Relaxed crystal structures

HgTe (P3221), relaxed in HSE06+D3:
{"group": "P3_221", "cell": {"a": 4.477, "c": 10.105}, "sites": [["Hg", "3a", 0.3554, 0, "2/3"], ["Te", "3b", 0.4608, 0, "1/6"]]}

BaHgO2 (R-3m), relaxed in HSE06+D3:
{"group": "R-3m", "cell": {"a": 4.054, "c": 19.377}, "sites": [["Ba", "3a", 0, 0, 0], ["Hg", "3b", 0, 0, 0.5], ["O", "6c", 0, 0, 0.3995]]}

MgHg2Se2S (Cmc21), relaxed in HSE06+D3:
{"group": "Cmc2_1", "cell": {"a": 12.552, "b": 7.227, "c": 6.855}, "sites": [["Mg", "4a", 0, 0.1534, 0], ["Hg", "8b", 0.1614, 0.3232, 0.48], ["Se", "8b", 0.1594, 0.3288, 0.865], ["S", "4a", 0, 0.1497, 0.3523]]}

Hg3TeSe2 (Cc), relaxed in HSE06+D3:
{"group": "Cc", "cell": {"a": 7.594, "b": 13.167, "c": 7.596, "beta": 109.43}, "sites": [["Hg", "4a", 0, 0.0819, 0], ["Hg", "4a", 0.0145, 0.2423, 0.5041], ["Hg", "4a", 0.0167, 0.4072, 0.0214], ["Te", "4a", 0.387, 0.085, 0.134], ["Se", "4a", 0.3841, 0.255, 0.6341], ["Se", "4a", 0.3847, 0.4176, 0.1317]]}

Hg3SeS2 (Cc), relaxed in HSE06+D3:
{"group": "Cc", "cell": {"a": 7.253, "b": 12.569, "c": 7.249, "beta": 109.46}, "sites": [["Hg", "4a", 0, 0.0824, 0], ["Hg", "4a", 0.0133, 0.2442, 0.5022], ["Hg", "4a", 0.0147, 0.4098, 0.0127], ["Se", "4a", 0.3845, 0.0844, 0.1287], ["S", "4a", 0.3837, 0.253, 0.6308], ["S", "4a", 0.3844, 0.417, 0.1296]]}
